Relaxed structures: Sc2Ir3Rh3B4

In Sc2Ir3Rh3B4, one Ir atom in 6 (site 1 of 2) was replaced by Fe, Ru or Pt. All runs used one cell of 24 atoms, in which the atoms and the lattice relaxed.

Sc2Ir3Rh3B4 (P2/m), relaxed in r2SCAN+rVV10:
{"group": "P2/m", "cell": {"a": 5.346, "b": 3.039, "c": 9.32, "beta": 90.21}, "sites": [["B", "2m", 0.2487, 0, 0.5839], ["B", "2m", 0.2498, 0, 0.918], ["Ir", "1h", 0.5, 0.5, 0.5], ["Ir", "2n", 0.2482, 0.5, 0.7507], ["Rh", "1b", 0, 0.5, 0], ["Rh", "1e", 0.5, 0.5, 0], ["Rh", "1f", 0, 0.5, 0.5], ["Sc", "2m", 0.2507, 0, 0.2512]]}

Sc2Ir3Rh3B4 (P2/m), relaxed in HISS:
{"group": "P2/m", "cell": {"a": 5.428, "b": 2.9, "c": 9.478, "beta": 90.21}, "sites": [["B", "2m", 0.2473, 0, 0.5838], ["B", "2m", 0.2496, 0, 0.9179], ["Ir", "1h", 0.5, 0.5, 0.5], ["Ir", "2n", 0.2467, 0.5, 0.7508], ["Rh", "1b", 0, 0.5, 0], ["Rh", "1e", 0.5, 0.5, 0], ["Rh", "1f", 0, 0.5, 0.5], ["Sc", "2m", 0.2514, 0, 0.2531]]}

Fe substituting for Ir (site 1 of 2) in Sc2Ir3Rh3B4 (P2/m), 1 in 6, relaxed in r2SCAN:
{"group": "C2/m", "cell": {"a": 10.84, "b": 5.834, "c": 10.911, "beta": 119.77}, "sites": [["B", "8j", 0.081, 0.2409, 0.4219], ["B", "8j", 0.0829, 0.2507, 0.9157], ["Fe", "2c", 0, 0, 0.5], ["Ir", "2d", 0, 0.5, 0.5], ["Ir", "4i", 0.0008, 0.5, 0.2508], ["Ir", "4i", 0.0011, 0, 0.7478], ["Rh", "2a", 0, 0, 0], ["Rh", "2b", 0, 0.5, 0], ["Rh", "4i", 0.249, 0, 0.5028], ["Rh", "4i", 0.2497, 0, 0.9997], ["Sc", "8j", 0.2433, 0.2488, 0.7423]]}

Fe substituting for Ir (site 1 of 2) in Sc2Ir3Rh3B4 (P2/m), 1 in 6, relaxed in PBEsol:
{"group": "C2/m", "cell": {"a": 10.787, "b": 5.816, "c": 10.855, "beta": 119.78}, "sites": [["B", "8j", 0.0813, 0.2409, 0.4223], ["B", "8j", 0.0829, 0.2506, 0.916], ["Fe", "2c", 0, 0, 0.5], ["Ir", "2d", 0, 0.5, 0.5], ["Ir", "4i", 0.0006, 0.5, 0.2509], ["Ir", "4i", 0.0012, 0, 0.7478], ["Rh", "2a", 0, 0, 0], ["Rh", "2b", 0, 0.5, 0], ["Rh", "4i", 0.2493, 0, 0.5027], ["Rh", "4i", 0.2497, 0, 0.9997], ["Sc", "8j", 0.2443, 0.2489, 0.7434]]}

Fe substituting for Ir (site 1 of 2) in Sc2Ir3Rh3B4 (P2/m), 1 in 6, relaxed in r2SCAN+rVV10:
{"group": "C2/m", "cell": {"a": 10.811, "b": 5.825, "c": 10.883, "beta": 119.77}, "sites": [["B", "8j", 0.0811, 0.2408, 0.422], ["B", "8j", 0.0829, 0.2507, 0.9157], ["Fe", "2c", 0, 0, 0.5], ["Ir", "2d", 0, 0.5, 0.5], ["Ir", "4i", 0.0009, 0.5, 0.2508], ["Ir", "4i", 0.001, 0, 0.7478], ["Rh", "2a", 0, 0, 0], ["Rh", "2b", 0, 0.5, 0], ["Rh", "4i", 0.249, 0, 0.5028], ["Rh", "4i", 0.2497, 0, 0.9997], ["Sc", "8j", 0.2437, 0.2489, 0.7427]]}

Fe substituting for Ir (site 1 of 2) in Sc2Ir3Rh3B4 (P2/m), 1 in 6, relaxed in HSE06:
{"group": "C2/m", "cell": {"a": 10.789, "b": 5.811, "c": 10.873, "beta": 119.68}, "sites": [["B", "8j", 0.1591, 0.2405, 0.5786], ["B", "8j", 0.1667, 0.2492, 0.0842], ["Fe", "2c", 0, 0, 0.5], ["Ir", "2d", 0, 0.5, 0.5], ["Ir", "4i", 0.2462, 0, 0.748], ["Ir", "4i", 0.2496, 0.5, 0.7493], ["Rh", "2a", 0, 0, 0], ["Rh", "2b", 0, 0.5, 0], ["Rh", "4i", 0.2466, 0, 0.4976], ["Rh", "4i", 0.2499, 0.5, 0.0002], ["Sc", "8j", 0.001, 0.2492, 0.2589]]}

Fe substituting for Ir (site 1 of 2) in Sc2Ir3Rh3B4 (P2/m), 1 in 6, relaxed in HISS:
{"group": "C2/m", "cell": {"a": 10.763, "b": 5.782, "c": 10.85, "beta": 119.61}, "sites": [["B", "8j", 0.1588, 0.2405, 0.5787], ["B", "8j", 0.1667, 0.2492, 0.0846], ["Fe", "2c", 0, 0, 0.5], ["Ir", "2d", 0, 0.5, 0.5], ["Ir", "4i", 0.2464, 0, 0.748], ["Ir", "4i", 0.2497, 0.5, 0.7493], ["Rh", "2a", 0, 0, 0], ["Rh", "2b", 0, 0.5, 0], ["Rh", "4i", 0.2467, 0, 0.4977], ["Rh", "4i", 0.2499, 0.5, 0.0001], ["Sc", "8j", 0.0015, 0.2493, 0.2597]]}

Ru substituting for Ir (site 1 of 2) in Sc2Ir3Rh3B4 (P2/m), 1 in 6, spin-polarized, relaxed in r2SCAN:
{"group": "C2/m", "cell": {"a": 10.963, "b": 5.819, "c": 10.95, "beta": 119.52}, "sites": [["B", "8j", 0.1644, 0.2483, 0.5822], ["B", "8j", 0.1661, 0.2499, 0.0831], ["Ir", "2d", 0, 0.5, 0.5], ["Ir", "4i", 0.2474, 0.5, 0.2495], ["Ir", "4i", 0.2475, 0, 0.2495], ["Rh", "2a", 0, 0, 0], ["Rh", "2b", 0, 0.5, 0], ["Rh", "4i", 0.2497, 0.5, 0.4999], ["Rh", "4i", 0.25, 0, 0.9999], ["Ru", "2c", 0, 0, 0.5], ["Sc", "8j", 0.0004, 0.2495, 0.256]]}

Ru substituting for Ir (site 1 of 2) in Sc2Ir3Rh3B4 (P2/m), 1 in 6, spin-polarized, relaxed in PBEsol:
{"group": "C2/m", "cell": {"a": 10.893, "b": 5.82, "c": 10.878, "beta": 119.55}, "sites": [["B", "8j", 0.1648, 0.2482, 0.5819], ["B", "8j", 0.1657, 0.2499, 0.0823], ["Ir", "2d", 0, 0.5, 0.5], ["Ir", "4i", 0.2476, 0.5, 0.2494], ["Ir", "4i", 0.2478, 0, 0.2494], ["Rh", "2a", 0, 0, 0], ["Rh", "2b", 0, 0.5, 0], ["Rh", "4i", 0.2497, 0.5, 0.4998], ["Rh", "4i", 0.25, 0, 0.9999], ["Ru", "2c", 0, 0, 0.5], ["Sc", "8j", 0.0004, 0.2495, 0.2557]]}

Ru substituting for Ir (site 1 of 2) in Sc2Ir3Rh3B4 (P2/m), 1 in 6, spin-polarized, relaxed in r2SCAN+rVV10:
{"group": "C2/m", "cell": {"a": 10.932, "b": 5.812, "c": 10.919, "beta": 119.52}, "sites": [["B", "8j", 0.1644, 0.2482, 0.5822], ["B", "8j", 0.166, 0.2499, 0.083], ["Ir", "2d", 0, 0.5, 0.5], ["Ir", "4i", 0.2473, 0.5, 0.2495], ["Ir", "4i", 0.2475, 0, 0.2495], ["Rh", "2a", 0, 0, 0], ["Rh", "2b", 0, 0.5, 0], ["Rh", "4i", 0.2497, 0.5, 0.4999], ["Rh", "4i", 0.25, 0, 0.9999], ["Ru", "2c", 0, 0, 0.5], ["Sc", "8j", 0.0003, 0.2495, 0.2558]]}

Pt substituting for Ir (site 1 of 2) in Sc2Ir3Rh3B4 (P2/m), 1 in 6, relaxed in r2SCAN:
{"group": "C2/m", "cell": {"a": 10.643, "b": 6.186, "c": 10.718, "beta": 119.73}, "sites": [["B", "8j", 0.0837, 0.2521, 0.4141], ["B", "8j", 0.0838, 0.2501, 0.917], ["Ir", "2d", 0, 0.5, 0.5], ["Ir", "4i", 0.0001, 0.5, 0.751], ["Ir", "4i", 0.0005, 0, 0.2495], ["Pt", "2c", 0, 0, 0.5], ["Rh", "2a", 0, 0, 0], ["Rh", "2b", 0, 0.5, 0], ["Rh", "4i", 0.2497, 0, 0.4997], ["Rh", "4i", 0.2499, 0, 0.9998], ["Sc", "8j", 0.2466, 0.2488, 0.2467]]}

Pt substituting for Ir (site 1 of 2) in Sc2Ir3Rh3B4 (P2/m), 1 in 6, relaxed in PBEsol:
{"group": "C2/m", "cell": {"a": 10.586, "b": 6.169, "c": 10.661, "beta": 119.74}, "sites": [["B", "8j", 0.0839, 0.2501, 0.9174], ["B", "8j", 0.084, 0.2519, 0.4141], ["Ir", "2d", 0, 0.5, 0.5], ["Ir", "4i", 0.0003, 0, 0.2494], ["Ir", "4i", 0.0003, 0.5, 0.751], ["Pt", "2c", 0, 0, 0.5], ["Rh", "2a", 0, 0, 0], ["Rh", "2b", 0, 0.5, 0], ["Rh", "4i", 0.2497, 0, 0.4995], ["Rh", "4i", 0.2499, 0, 0.9998], ["Sc", "8j", 0.2468, 0.249, 0.2468]]}

Pt substituting for Ir (site 1 of 2) in Sc2Ir3Rh3B4 (P2/m), 1 in 6, relaxed in r2SCAN+rVV10:
{"group": "C2/m", "cell": {"a": 10.619, "b": 6.17, "c": 10.695, "beta": 119.74}, "sites": [["B", "8j", 0.0838, 0.2501, 0.9172], ["B", "8j", 0.0839, 0.2521, 0.4141], ["Ir", "2d", 0, 0.5, 0.5], ["Ir", "4i", 0.0002, 0.5, 0.751], ["Ir", "4i", 0.0004, 0, 0.2495], ["Pt", "2c", 0, 0, 0.5], ["Rh", "2a", 0, 0, 0], ["Rh", "2b", 0, 0.5, 0], ["Rh", "4i", 0.2497, 0, 0.4997], ["Rh", "4i", 0.2499, 0, 0.9998], ["Sc", "8j", 0.2469, 0.2488, 0.2468]]}

Pt substituting for Ir (site 1 of 2) in Sc2Ir3Rh3B4 (P2/m), 1 in 6, relaxed in HSE06:
{"group": "C2/m", "cell": {"a": 10.702, "b": 6.054, "c": 10.762, "beta": 119.78}, "sites": [["B", "8j", 0.0852, 0.2501, 0.92], ["B", "8j", 0.0854, 0.2524, 0.4162], ["Ir", "2d", 0, 0.5, 0.5], ["Ir", "4i", 0.0001, 0.5, 0.2489], ["Ir", "4i", 0.0006, 0, 0.2496], ["Pt", "2c", 0, 0, 0.5], ["Rh", "2a", 0, 0, 0], ["Rh", "2b", 0, 0.5, 0], ["Rh", "4i", 0.2497, 0, 0.5001], ["Rh", "4i", 0.2498, 0, 0.9996], ["Sc", "8j", 0.2469, 0.2487, 0.2466]]}

Pt substituting for Ir (site 1 of 2) in Sc2Ir3Rh3B4 (P2/m), 1 in 6, relaxed in HISS:
{"group": "C2/m", "cell": {"a": 10.712, "b": 5.977, "c": 10.787, "beta": 119.76}, "sites": [["B", "8j", 0.0848, 0.2501, 0.9196], ["B", "8j", 0.0854, 0.2526, 0.4163], ["Ir", "2d", 0, 0.5, 0.5], ["Ir", "4i", 0.0003, 0.5, 0.2491], ["Ir", "4i", 0.0006, 0, 0.2497], ["Pt", "2c", 0, 0, 0.5], ["Rh", "2a", 0, 0, 0], ["Rh", "2b", 0, 0.5, 0], ["Rh", "4i", 0.2496, 0, 0.4999], ["Rh", "4i", 0.2498, 0, 0.9997], ["Sc", "8j", 0.2476, 0.2486, 0.2474]]}
